Relaxed point defects in Sm3NS3 (Pnma)

Each is one defect in a periodic cell, named by the atoms that it adds and removes. Nearby atoms may have rearranged, and its site needn't be the most stable one. Unless it was free, the lattice is the bulk crystal's, which may come from another functional.

Cl in place of one S atom (ClN12S35Sm36, charge +1), relaxed in r2SCAN:
84
Lattice="0 -11.8281 0 -12.1643 0 0 0 0 -13.0389" pbc="T T T"
S -1.665 -10.845 -12.967
S -1.615 -6.916 -12.943
S -1.617 -2.948 -12.942
S -5.012 -10.842 -11.671
S -4.999 -6.913 -11.689
S -5 -2.949 -11.688
Sm -6.983 -8.87 -11.362
Sm -6.962 -4.932 -11.36
Sm -6.982 -0.988 -11.362
Sm -2.646 -8.873 -11.286
Sm -2.597 -4.933 -11.283
Sm -2.647 -0.988 -11.286
Sm -11.644 -10.846 -11.212
Sm -11.602 -6.916 -11.11
Sm -11.601 -2.946 -11.11
S -8.823 -6.896 -10.521
S -8.82 -2.965 -10.521
S -8.886 -10.843 -10.444
N -0.499 -8.908 -10.382
N -0.469 -4.932 -10.408
N -0.5 -0.957 -10.381
N -6.555 -8.862 -9.158
N -6.562 -4.93 -9.159
N -6.555 -0.997 -9.158
S -2.766 -10.848 -9.062
S -2.749 -6.877 -9.071
S -2.748 -2.99 -9.073
Sm -5.526 -10.843 -8.435
Sm -5.514 -6.885 -8.432
Sm -5.513 -2.972 -8.433
Sm -8.64 -8.831 -8.319
Sm -8.696 -4.931 -8.317
Sm -8.64 -1.028 -8.319
Sm -1.016 -8.818 -8.218
Sm -0.853 -4.935 -8.213
Sm -1.015 -1.05 -8.216
S -11.099 -6.952 -7.891
S -11.099 -2.918 -7.892
Cl -11.152 -10.847 -7.801
S -7.777 -10.844 -6.629
S -7.711 -6.889 -6.612
S -7.711 -2.972 -6.614
S -4.422 -8.875 -6.445
S -4.433 -4.931 -6.429
S -4.422 -0.986 -6.444
S -1.058 -8.892 -5.188
S -1.067 -4.93 -5.167
S -1.058 -0.966 -5.189
Sm -11.264 -6.906 -4.829
Sm -11.264 -2.953 -4.83
Sm -11.269 -10.843 -4.741
Sm -3.441 -10.844 -4.738
Sm -3.45 -6.905 -4.732
Sm -3.45 -2.958 -4.731
Sm -6.624 -8.874 -4.618
Sm -6.63 -4.931 -4.605
Sm -6.625 -0.99 -4.619
S -9.4 -8.874 -3.984
S -9.413 -4.931 -3.997
S -9.401 -0.986 -3.984
N -5.588 -10.845 -3.898
N -5.589 -6.908 -3.892
N -5.589 -2.954 -3.892
N -11.667 -10.847 -2.599
N -11.674 -6.905 -2.638
N -11.674 -2.957 -2.639
S -3.316 -8.871 -2.534
S -3.324 -4.932 -2.524
S -3.318 -0.99 -2.535
Sm -0.544 -8.862 -1.901
Sm -0.541 -4.931 -1.912
Sm -0.546 -1.002 -1.899
Sm -9.506 -10.846 -1.76
Sm -9.534 -6.897 -1.782
Sm -9.533 -2.967 -1.783
Sm -5.176 -10.843 -1.706
Sm -5.185 -6.904 -1.699
Sm -5.185 -2.957 -1.698
S -7.155 -4.932 -1.364
S -7.156 -8.88 -1.349
S -7.156 -0.98 -1.35
S -10.518 -8.874 -0.086
S -10.526 -4.932 -0.088
S -10.518 -0.989 -0.087

Cl in place of one S atom (ClN12S35Sm36, charge +1), relaxed in HSE06:
84
Lattice="0 -11.8281 0 -12.1643 0 0 0 0 -13.0389" pbc="T T T"
S -1.636 -10.844 -12.925
S -1.628 -6.899 -12.926
S -1.628 -2.961 -12.925
S -4.995 -10.845 -11.614
S -4.993 -6.905 -11.644
S -4.99 -2.954 -11.643
Sm -6.933 -8.868 -11.343
Sm -6.926 -4.928 -11.313
Sm -6.932 -0.994 -11.343
Sm -11.603 -10.846 -11.166
Sm -2.566 -8.869 -11.238
Sm -2.582 -4.931 -11.235
Sm -2.565 -0.991 -11.239
Sm -11.611 -6.896 -11.139
Sm -11.609 -2.966 -11.139
S -8.816 -10.845 -10.521
S -8.811 -6.905 -10.507
S -8.813 -2.953 -10.509
N -0.449 -8.879 -10.41
N -0.472 -4.931 -10.409
N -0.449 -0.985 -10.41
N -6.578 -8.894 -9.151
N -6.578 -0.965 -9.151
N -6.555 -4.931 -9.135
S -2.706 -10.847 -9.027
S -2.721 -6.919 -9.021
S -2.721 -2.943 -9.022
Sm -5.47 -10.843 -8.517
Sm -8.714 -8.808 -8.396
Sm -5.529 -6.906 -8.424
Sm -5.531 -2.953 -8.427
Sm -8.713 -1.053 -8.397
Sm -8.659 -4.925 -8.279
Sm -0.82 -8.874 -8.236
Sm -0.855 -4.933 -8.233
Sm -0.819 -0.993 -8.235
S -11.003 -10.847 -7.851
S -11.062 -6.895 -7.9
S -11.063 -2.97 -7.9
Cl -7.691 -10.845 -6.65
S -7.709 -6.931 -6.629
S -7.707 -2.925 -6.627
S -4.536 -8.882 -6.399
S -4.481 -4.931 -6.405
S -4.537 -0.982 -6.401
S -1.115 -8.859 -5.17
S -1.081 -4.927 -5.157
S -1.115 -0.997 -5.171
Sm -11.376 -10.842 -4.796
Sm -3.538 -10.848 -4.751
Sm -11.311 -6.903 -4.806
Sm -11.311 -2.951 -4.807
Sm -3.489 -6.9 -4.74
Sm -3.489 -2.962 -4.739
Sm -6.636 -4.931 -4.586
Sm -6.628 -8.815 -4.514
Sm -6.626 -1.047 -4.511
S -9.434 -8.9 -4.035
S -9.433 -4.928 -3.998
S -9.432 -0.957 -4.037
N -5.643 -10.844 -3.875
N -5.601 -6.885 -3.86
N -5.6 -2.977 -3.859
N -11.716 -10.843 -2.623
N -11.689 -6.908 -2.634
N -11.689 -2.951 -2.635
S -3.359 -8.878 -2.541
S -3.328 -4.931 -2.54
S -3.355 -0.985 -2.54
Sm -0.567 -8.868 -1.899
Sm -0.546 -4.93 -1.914
Sm -0.565 -0.992 -1.899
Sm -9.593 -10.845 -1.812
Sm -9.578 -6.9 -1.797
Sm -9.578 -2.96 -1.797
Sm -5.218 -10.848 -1.714
Sm -5.19 -6.884 -1.687
Sm -5.19 -2.973 -1.687
S -7.152 -8.862 -1.38
S -7.153 -4.93 -1.351
S -7.154 -1 -1.378
S -10.537 -8.872 -0.122
S -10.535 -4.93 -0.114
S -10.537 -0.988 -0.121

Cl in place of one S atom (ClN12S35Sm36, atomic moments summing to 0.5 μB), relaxed in HSE06:
84
Lattice="0 -11.8281 0 -12.1643 0 0 0 0 -13.0389" pbc="T T T"
S -1.628 -10.844 -12.933
S -1.622 -6.899 -12.934
S -1.622 -2.961 -12.933
S -4.985 -10.842 -11.616
S -4.986 -6.901 -11.647
S -4.985 -2.954 -11.646
Sm -6.934 -8.873 -11.339
Sm -6.929 -4.929 -11.309
Sm -6.934 -0.989 -11.34
Sm -11.6 -10.845 -11.164
Sm -2.574 -8.868 -11.223
Sm -2.59 -4.929 -11.223
Sm -2.573 -0.99 -11.223
Sm -11.606 -6.896 -11.138
Sm -11.607 -2.966 -11.137
S -8.821 -10.842 -10.526
S -8.813 -6.904 -10.513
S -8.815 -2.951 -10.514
N -0.451 -8.878 -10.411
N -0.475 -4.932 -10.41
N -0.451 -0.984 -10.41
N -6.573 -8.892 -9.151
N -6.573 -0.966 -9.152
N -6.553 -4.93 -9.134
S -2.709 -10.845 -9.027
S -2.726 -6.916 -9.022
S -2.727 -2.945 -9.021
Sm -5.47 -10.842 -8.522
Sm -8.717 -8.812 -8.414
Sm -5.53 -6.906 -8.422
Sm -5.531 -2.951 -8.424
Sm -8.716 -1.047 -8.414
Sm -8.665 -4.927 -8.299
Sm -0.818 -8.877 -8.237
Sm -0.853 -4.934 -8.235
Sm -0.819 -0.994 -8.237
S -11.06 -6.893 -7.902
S -11.061 -2.968 -7.9
S -11.004 -10.845 -7.848
Cl -7.684 -10.843 -6.638
S -7.706 -6.931 -6.616
S -7.705 -2.925 -6.615
S -4.535 -8.884 -6.397
S -4.479 -4.931 -6.404
S -4.537 -0.98 -6.398
S -1.116 -8.857 -5.17
S -1.084 -4.929 -5.157
S -1.114 -1.001 -5.171
Sm -11.372 -10.841 -4.796
Sm -11.306 -6.902 -4.811
Sm -11.305 -2.953 -4.811
Sm -3.532 -10.848 -4.739
Sm -3.485 -6.901 -4.73
Sm -3.485 -2.961 -4.731
Sm -6.641 -4.932 -4.594
Sm -6.633 -8.814 -4.517
Sm -6.632 -1.051 -4.515
S -9.434 -8.901 -4.028
S -9.43 -4.93 -3.992
S -9.434 -0.957 -4.028
N -5.64 -10.845 -3.874
N -5.6 -6.885 -3.859
N -5.599 -2.977 -3.859
N -11.714 -10.843 -2.624
N -11.688 -6.906 -2.639
N -11.688 -2.952 -2.639
S -3.357 -8.877 -2.539
S -3.329 -4.933 -2.539
S -3.355 -0.988 -2.538
Sm -0.568 -8.867 -1.897
Sm -0.551 -4.93 -1.913
Sm -0.567 -0.993 -1.896
Sm -9.592 -10.846 -1.82
Sm -9.578 -6.902 -1.805
Sm -9.578 -2.96 -1.805
Sm -5.218 -10.846 -1.714
Sm -5.191 -6.886 -1.686
Sm -5.191 -2.974 -1.686
S -7.153 -8.862 -1.384
S -7.154 -4.933 -1.354
S -7.154 -1.003 -1.384
S -10.541 -8.871 -0.118
S -10.54 -4.93 -0.113
S -10.541 -0.989 -0.117

One interstitial H atom (HN12S36Sm36, charge +1), loosely relaxed in r2SCAN:
85
Lattice="0 -11.8281 0 -12.1643 0 0 0 0 -13.0389" pbc="T T T"
S -1.64 -10.841 -12.974
S -1.633 -6.892 -12.953
S -1.632 -2.963 -12.954
S -4.985 -10.842 -11.68
S -4.996 -6.9 -11.692
S -4.997 -2.956 -11.692
Sm -6.958 -8.871 -11.331
Sm -2.62 -8.875 -11.252
Sm -6.97 -4.929 -11.342
Sm -6.958 -0.984 -11.33
Sm -2.621 -0.98 -11.255
Sm -11.613 -10.842 -11.17
Sm -2.63 -4.927 -11.245
Sm -11.608 -6.9 -11.127
Sm -11.607 -2.955 -11.124
S -8.847 -10.84 -10.521
S -8.832 -6.908 -10.528
S -8.831 -2.948 -10.528
N -0.473 -8.884 -10.397
N -0.483 -4.929 -10.413
N -0.474 -0.972 -10.397
N -6.567 -4.928 -9.15
N -6.564 -8.873 -9.145
S -2.747 -6.903 -9.053
S -2.748 -2.954 -9.055
N -6.564 -0.984 -9.145
S -2.745 -10.844 -9.049
Sm -5.522 -10.841 -8.425
Sm -5.526 -6.898 -8.431
Sm -5.526 -2.956 -8.43
Sm -8.706 -8.876 -8.306
Sm -8.708 -4.928 -8.319
Sm -8.706 -0.978 -8.307
Sm -0.891 -8.874 -8.212
Sm -0.896 -4.928 -8.216
Sm -0.891 -0.989 -8.212
S -11.087 -6.902 -7.883
S -11.085 -2.956 -7.882
S -11.086 -10.844 -7.77
S -7.707 -10.842 -6.61
S -7.732 -6.903 -6.613
S -7.733 -2.951 -6.614
S -4.432 -8.872 -6.426
S -4.445 -4.93 -6.433
S -4.431 -0.984 -6.426
S -1.07 -4.925 -5.176
S -1.06 -8.863 -5.094
S -1.06 -0.988 -5.094
Sm -11.241 -6.878 -4.858
Sm -11.241 -2.971 -4.857
Sm -11.282 -10.838 -4.81
Sm -3.465 -10.843 -4.733
Sm -3.47 -6.896 -4.74
Sm -3.47 -2.962 -4.741
Sm -6.635 -8.872 -4.622
Sm -6.645 -4.93 -4.624
Sm -6.633 -0.987 -4.622
S -9.426 -8.9 -3.962
S -9.402 -4.926 -3.99
S -9.426 -0.951 -3.963
N -5.6 -10.842 -3.881
N -5.608 -6.898 -3.892
N -5.607 -2.96 -3.892
N -11.673 -6.866 -2.657
N -11.675 -2.988 -2.656
N -11.707 -10.841 -2.564
S -3.358 -8.858 -2.527
S -3.335 -4.928 -2.531
S -3.357 -1.001 -2.528
Sm -0.619 -8.709 -1.947
Sm -0.554 -4.929 -1.92
Sm -0.618 -1.144 -1.946
Sm -9.343 -10.842 -1.77
Sm -9.531 -6.89 -1.779
Sm -9.533 -2.965 -1.78
Sm -5.163 -10.843 -1.686
Sm -5.2 -6.89 -1.7
Sm -5.201 -2.966 -1.7
H -11.811 -10.84 -1.532
S -7.177 -4.928 -1.354
S -7.164 -8.886 -1.346
S -7.165 -0.972 -1.347
S -10.548 -8.891 -0.151
S -10.535 -4.927 -0.097
S -10.549 -0.965 -0.15

One interstitial H atom (HN12S36Sm36, charge -1), relaxed in r2SCAN:
85
Lattice="0 -11.8281 0 -12.1643 0 0 0 0 -13.0389" pbc="T T T"
S -1.65 -10.842 -12.929
S -1.649 -6.898 -12.931
S -1.622 -2.958 -12.931
H -7.713 -2.962 -12.708
S -5.076 -10.89 -11.702
S -5.078 -6.847 -11.704
S -4.947 -2.957 -11.682
Sm -7.152 -4.783 -11.465
Sm -7.152 -1.128 -11.462
Sm -7.006 -8.868 -11.376
Sm -2.663 -8.867 -11.253
Sm -2.672 -4.922 -11.253
Sm -2.672 -0.994 -11.253
Sm -11.636 -10.848 -11.092
Sm -11.639 -6.895 -11.093
Sm -11.66 -2.957 -11.088
S -8.863 -10.837 -10.504
S -8.865 -6.9 -10.506
N -0.528 -8.873 -10.396
N -0.52 -4.93 -10.378
N -0.521 -0.986 -10.378
S -8.988 -2.957 -10.275
N -6.593 -8.872 -9.185
N -6.636 -4.892 -9.21
N -6.636 -1.021 -9.207
S -2.792 -10.847 -9.068
S -2.794 -6.896 -9.065
S -2.782 -2.96 -9.043
Sm -5.579 -10.876 -8.511
Sm -5.58 -6.865 -8.515
Sm -5.578 -2.956 -8.469
Sm -8.721 -8.868 -8.323
Sm -8.729 -4.93 -8.289
Sm -8.731 -0.98 -8.289
Sm -0.944 -8.872 -8.204
Sm -0.938 -4.925 -8.19
Sm -0.939 -0.996 -8.19
S -11.134 -10.835 -7.867
S -11.133 -6.911 -7.866
S -11.179 -2.96 -7.767
S -7.718 -10.828 -6.624
S -7.715 -6.909 -6.624
S -7.733 -2.957 -6.59
S -4.434 -8.868 -6.466
S -4.453 -4.925 -6.445
S -4.451 -0.993 -6.441
S -1.084 -8.869 -5.158
S -1.094 -4.929 -5.114
S -1.098 -0.982 -5.115
Sm -11.289 -10.846 -4.809
Sm -3.463 -10.842 -4.769
Sm -11.289 -6.891 -4.81
Sm -3.462 -6.896 -4.767
Sm -11.272 -2.955 -4.766
Sm -3.486 -2.963 -4.712
Sm -6.626 -8.872 -4.644
Sm -6.641 -4.943 -4.603
Sm -6.645 -0.971 -4.603
S -9.419 -8.87 -4.003
S -9.427 -4.933 -3.992
S -9.429 -0.979 -3.99
N -5.572 -10.821 -3.915
N -5.572 -6.921 -3.914
N -5.619 -2.955 -3.885
N -11.681 -10.841 -2.615
N -11.681 -6.901 -2.615
N -11.654 -2.956 -2.567
S -3.307 -8.87 -2.543
S -3.344 -4.906 -2.499
S -3.346 -1.009 -2.503
Sm -0.551 -8.871 -1.891
Sm -0.542 -4.916 -1.879
Sm -0.543 -0.998 -1.878
Sm -9.536 -10.833 -1.784
Sm -9.536 -6.908 -1.785
Sm -5.163 -10.826 -1.711
Sm -5.164 -6.913 -1.711
Sm -9.443 -2.96 -1.7
Sm -5.276 -2.958 -1.675
S -7.158 -5.033 -1.513
S -7.158 -0.882 -1.513
S -7.164 -8.87 -1.377
S -10.533 -8.87 -0.078
S -10.48 -4.939 -0.047
S -10.478 -0.979 -0.049

One interstitial H atom (HN12S36Sm36, atomic moments summing to 0.6 μB), relaxed in r2SCAN:
85
Lattice="0 -11.8281 0 -12.1643 0 0 0 0 -13.0389" pbc="T T T"
S -1.656 -6.895 -12.951
S -1.673 -2.958 -12.961
S -1.659 -10.844 -12.947
H -8.163 -2.957 -12.185
S -5.039 -10.855 -11.688
S -5.038 -6.885 -11.688
S -5.011 -2.959 -11.679
Sm -7.004 -8.868 -11.358
Sm -7.021 -4.908 -11.382
Sm -7.021 -1.01 -11.381
Sm -2.643 -8.867 -11.261
Sm -2.666 -4.928 -11.257
Sm -2.667 -0.988 -11.259
Sm -11.63 -10.844 -11.128
Sm -11.633 -6.898 -11.127
Sm -11.688 -2.956 -11.138
S -8.852 -10.844 -10.508
S -8.855 -6.896 -10.511
N -0.509 -8.872 -10.412
N -0.524 -4.934 -10.411
S -8.951 -2.958 -10.42
N -0.525 -0.978 -10.412
N -6.588 -8.873 -9.166
N -6.607 -4.912 -9.17
N -6.607 -1.001 -9.17
S -2.772 -10.842 -9.057
S -2.775 -6.899 -9.054
S -2.77 -2.959 -9.047
Sm -5.552 -10.848 -8.456
Sm -5.554 -6.893 -8.459
Sm -5.551 -2.956 -8.44
Sm -8.726 -8.866 -8.312
Sm -8.718 -4.947 -8.279
Sm -8.719 -0.97 -8.278
Sm -0.914 -8.87 -8.218
Sm -0.912 -4.929 -8.215
Sm -0.913 -0.992 -8.216
S -11.106 -10.84 -7.884
S -11.106 -6.905 -7.882
S -11.102 -2.959 -7.894
S -7.728 -10.835 -6.616
S -7.726 -6.906 -6.614
S -7.733 -2.957 -6.604
S -4.459 -8.87 -6.447
S -4.46 -4.929 -6.44
S -4.458 -0.987 -6.438
S -1.085 -8.867 -5.17
S -1.088 -4.922 -5.17
S -1.084 -0.989 -5.168
Sm -11.285 -10.845 -4.827
Sm -3.463 -10.842 -4.756
Sm -11.285 -6.887 -4.828
Sm -3.465 -6.901 -4.754
Sm -11.272 -2.958 -4.812
Sm -3.463 -2.959 -4.745
Sm -6.643 -8.873 -4.615
Sm -6.64 -4.931 -4.601
Sm -6.642 -0.985 -4.603
S -9.428 -8.867 -4
S -9.419 -4.93 -3.994
S -9.422 -0.983 -3.994
N -5.593 -10.836 -3.9
N -5.595 -6.908 -3.898
N -5.598 -2.957 -3.892
N -11.689 -10.843 -2.635
N -11.688 -6.899 -2.635
N -11.672 -2.955 -2.626
S -3.331 -8.872 -2.545
S -3.333 -4.93 -2.538
S -3.334 -0.985 -2.539
Sm -0.564 -8.871 -1.913
Sm -0.554 -4.923 -1.916
Sm -0.556 -0.99 -1.912
Sm -9.548 -10.843 -1.792
Sm -9.548 -6.896 -1.792
Sm -9.51 -2.96 -1.755
Sm -5.184 -10.836 -1.706
Sm -5.183 -6.906 -1.705
Sm -5.191 -2.957 -1.702
S -7.17 -8.87 -1.37
S -7.154 -4.951 -1.408
S -7.156 -0.964 -1.408
S -10.537 -8.869 -0.097
S -10.531 -4.928 -0.081
S -10.528 -0.987 -0.083

One interstitial H atom (HN12S36Sm36, charge +1), relaxed in HSE06:
85
Lattice="0 -11.8281 0 -12.1643 0 0 0 0 -13.0389" pbc="T T T"
S -1.618 -10.841 -12.947
S -1.606 -6.899 -12.937
S -1.605 -2.955 -12.937
S -4.98 -10.841 -11.671
S -4.988 -6.9 -11.679
S -4.989 -2.953 -11.678
Sm -6.924 -8.871 -11.309
Sm -6.929 -4.928 -11.322
Sm -6.925 -0.983 -11.309
Sm -11.605 -10.843 -11.163
Sm -2.583 -8.878 -11.243
Sm -2.584 -4.927 -11.241
Sm -2.583 -0.977 -11.243
Sm -11.597 -6.9 -11.121
Sm -11.598 -2.958 -11.12
S -8.825 -10.84 -10.518
S -8.809 -6.902 -10.528
S -8.809 -2.951 -10.529
N -0.456 -8.884 -10.406
N -0.464 -4.93 -10.415
N -0.456 -0.974 -10.406
N -6.547 -8.873 -9.143
S -2.727 -6.903 -9.051
N -6.55 -4.928 -9.149
S -2.727 -2.956 -9.052
N -6.548 -0.984 -9.143
S -2.723 -10.843 -9.043
Sm -5.516 -10.842 -8.426
Sm -5.521 -6.897 -8.43
Sm -5.522 -2.957 -8.429
Sm -8.664 -8.872 -8.311
Sm -8.665 -4.926 -8.323
Sm -8.665 -0.98 -8.311
Sm -0.849 -8.873 -8.241
Sm -0.856 -4.93 -8.239
Sm -0.85 -0.989 -8.242
S -11.078 -6.902 -7.89
S -11.078 -2.958 -7.891
S -11.081 -10.844 -7.76
S -7.687 -10.84 -6.629
S -7.71 -6.9 -6.629
S -7.71 -2.952 -6.629
S -4.449 -8.873 -6.407
S -4.469 -4.93 -6.412
S -4.449 -0.987 -6.406
S -1.072 -4.925 -5.166
S -1.067 -8.863 -5.082
S -1.066 -0.987 -5.082
Sm -11.314 -10.839 -4.777
Sm -11.281 -6.881 -4.836
Sm -11.28 -2.969 -4.836
Sm -3.505 -10.844 -4.727
Sm -3.513 -6.896 -4.732
Sm -3.513 -2.965 -4.731
Sm -6.636 -8.874 -4.623
Sm -6.65 -4.929 -4.619
Sm -6.636 -0.984 -4.622
S -9.442 -8.897 -3.968
S -9.424 -4.926 -4
S -9.442 -0.955 -3.968
N -5.613 -10.841 -3.885
N -5.626 -6.898 -3.893
N -5.626 -2.958 -3.893
N -11.694 -6.862 -2.655
N -11.694 -2.989 -2.655
N -11.727 -10.839 -2.557
S -3.379 -8.856 -2.525
S -3.361 -4.93 -2.524
S -3.378 -1.004 -2.525
Sm -0.626 -8.704 -1.954
Sm -0.626 -1.148 -1.954
Sm -0.567 -4.927 -1.923
Sm -9.368 -10.843 -1.795
Sm -9.573 -6.889 -1.791
Sm -9.574 -2.967 -1.79
Sm -5.203 -10.844 -1.711
Sm -5.242 -6.892 -1.722
Sm -5.242 -2.967 -1.721
H -11.839 -10.839 -1.528
S -7.18 -8.893 -1.362
S -7.189 -4.93 -1.366
S -7.18 -0.966 -1.362
S -10.568 -8.897 -0.178
S -10.569 -0.959 -0.177
S -10.557 -4.928 -0.119

One interstitial H atom (HN12S36Sm36, atomic moments summing to 0.5 μB), relaxed in HSE06:
85
Lattice="0 -11.8281 0 -12.1643 0 0 0 0 -13.0389" pbc="T T T"
S -1.639 -10.844 -12.927
S -1.637 -6.897 -12.93
S -1.655 -2.958 -12.94
H -8.149 -2.957 -12.17
S -5.034 -10.857 -11.677
S -5.033 -6.883 -11.677
S -5.001 -2.957 -11.667
Sm -6.983 -4.905 -11.357
Sm -6.982 -1.011 -11.357
Sm -6.964 -8.869 -11.333
Sm -2.603 -8.868 -11.251
Sm -2.626 -4.931 -11.248
Sm -2.627 -0.986 -11.249
Sm -11.624 -10.844 -11.125
Sm -11.627 -6.899 -11.124
Sm -11.683 -2.957 -11.135
S -8.832 -10.843 -10.514
S -8.835 -6.896 -10.516
N -0.493 -8.873 -10.416
N -0.508 -4.935 -10.416
S -8.933 -2.957 -10.428
N -0.508 -0.98 -10.417
N -6.572 -8.872 -9.162
N -6.59 -4.911 -9.167
N -6.59 -1.001 -9.166
S -2.754 -10.843 -9.053
S -2.756 -6.901 -9.051
S -2.75 -2.96 -9.045
Sm -5.544 -10.847 -8.461
Sm -5.547 -6.892 -8.464
Sm -5.543 -2.955 -8.443
Sm -8.687 -8.867 -8.324
Sm -8.677 -4.947 -8.29
Sm -8.678 -0.967 -8.29
Sm -0.876 -8.871 -8.243
Sm -0.875 -4.93 -8.241
Sm -0.876 -0.991 -8.242
S -11.099 -10.841 -7.895
S -11.099 -6.904 -7.894
S -11.094 -2.959 -7.906
S -7.707 -10.834 -6.637
S -7.705 -6.906 -6.636
S -7.714 -2.957 -6.626
S -4.479 -8.871 -6.427
S -4.481 -4.93 -6.419
S -4.479 -0.988 -6.418
S -1.093 -8.867 -5.159
S -1.094 -4.921 -5.158
S -1.091 -0.988 -5.157
Sm -11.323 -10.843 -4.801
Sm -11.324 -6.889 -4.802
Sm -11.309 -2.957 -4.785
Sm -3.504 -10.843 -4.745
Sm -3.505 -6.902 -4.745
Sm -3.503 -2.96 -4.737
Sm -6.648 -8.873 -4.612
Sm -6.648 -4.932 -4.598
Sm -6.649 -0.986 -4.598
S -9.446 -8.867 -4.002
S -9.439 -4.93 -3.997
S -9.441 -0.981 -3.997
N -5.611 -10.837 -3.905
N -5.612 -6.907 -3.904
N -5.615 -2.957 -3.897
N -11.704 -10.842 -2.629
N -11.704 -6.898 -2.629
N -11.689 -2.954 -2.619
S -3.351 -8.872 -2.54
S -3.354 -4.929 -2.535
S -3.355 -0.987 -2.536
Sm -0.57 -8.87 -1.917
Sm -0.561 -4.923 -1.918
Sm -0.563 -0.989 -1.915
Sm -9.586 -10.842 -1.8
Sm -9.586 -6.897 -1.8
Sm -9.55 -2.959 -1.763
Sm -5.224 -10.838 -1.732
Sm -5.224 -6.905 -1.732
Sm -5.232 -2.958 -1.728
S -7.176 -8.871 -1.38
S -7.164 -4.95 -1.42
S -7.165 -0.966 -1.42
S -10.557 -8.869 -0.117
S -10.55 -4.927 -0.101
S -10.548 -0.986 -0.103

One interstitial H atom (HN12S36Sm36, charge -1), relaxed in HSE06:
85
Lattice="0 -11.8281 0 -12.1643 0 0 0 0 -13.0389" pbc="T T T"
S -1.63 -10.849 -12.91
S -1.629 -6.893 -12.911
S -1.61 -2.957 -12.914
H -7.686 -2.954 -12.675
S -5.076 -10.891 -11.697
S -5.076 -6.85 -11.696
S -4.944 -2.956 -11.675
Sm -6.971 -8.87 -11.364
Sm -7.113 -4.779 -11.447
Sm -7.114 -1.134 -11.447
Sm -2.613 -8.87 -11.246
Sm -2.64 -4.921 -11.238
Sm -2.64 -0.996 -11.239
Sm -11.633 -10.85 -11.09
Sm -11.634 -6.894 -11.089
Sm -11.658 -2.958 -11.082
S -8.846 -10.843 -10.516
S -8.846 -6.896 -10.517
N -0.507 -8.873 -10.393
N -0.51 -4.931 -10.379
N -0.51 -0.987 -10.381
S -8.968 -2.956 -10.283
N -6.578 -8.871 -9.194
N -6.617 -4.886 -9.212
N -6.619 -1.025 -9.212
S -2.777 -10.843 -9.063
S -2.778 -6.902 -9.062
S -2.764 -2.96 -9.035
Sm -5.576 -10.877 -8.526
Sm -5.576 -6.861 -8.527
Sm -5.573 -2.954 -8.474
Sm -8.678 -8.867 -8.341
Sm -8.681 -4.922 -8.299
Sm -8.683 -0.988 -8.299
Sm -0.904 -8.872 -8.224
Sm -0.908 -4.928 -8.21
Sm -0.908 -0.994 -8.211
S -11.128 -10.84 -7.882
S -11.127 -6.907 -7.88
S -11.186 -2.96 -7.774
S -7.691 -10.826 -6.649
S -7.69 -6.912 -6.647
S -7.706 -2.955 -6.605
S -4.454 -8.872 -6.446
S -4.478 -4.925 -6.422
S -4.476 -0.991 -6.42
S -1.089 -8.869 -5.146
S -1.099 -4.929 -5.098
S -1.099 -0.983 -5.1
Sm -11.322 -10.843 -4.787
Sm -3.501 -10.842 -4.756
Sm -11.322 -6.893 -4.786
Sm -3.504 -6.901 -4.756
Sm -11.3 -2.957 -4.744
Sm -3.53 -2.961 -4.702
Sm -6.626 -8.872 -4.642
Sm -6.649 -4.942 -4.597
Sm -6.651 -0.972 -4.598
S -9.435 -8.869 -4.004
S -9.445 -4.936 -3.992
S -9.447 -0.977 -3.992
N -5.588 -10.822 -3.917
N -5.59 -6.92 -3.915
N -5.636 -2.955 -3.881
N -11.693 -10.84 -2.612
N -11.693 -6.9 -2.611
N -11.669 -2.955 -2.566
S -3.33 -8.87 -2.531
S -3.365 -4.908 -2.495
S -3.366 -1.008 -2.496
Sm -0.554 -8.87 -1.894
Sm -0.543 -4.914 -1.883
Sm -0.544 -0.998 -1.882
Sm -9.572 -10.833 -1.793
Sm -9.572 -6.909 -1.792
Sm -5.206 -10.83 -1.733
Sm -5.207 -6.91 -1.732
Sm -9.487 -2.959 -1.705
Sm -5.305 -2.958 -1.694
S -7.175 -5.016 -1.524
S -7.176 -0.898 -1.526
S -7.172 -8.871 -1.389
S -10.546 -8.871 -0.099
S -10.499 -4.938 -0.068
S -10.498 -0.976 -0.068
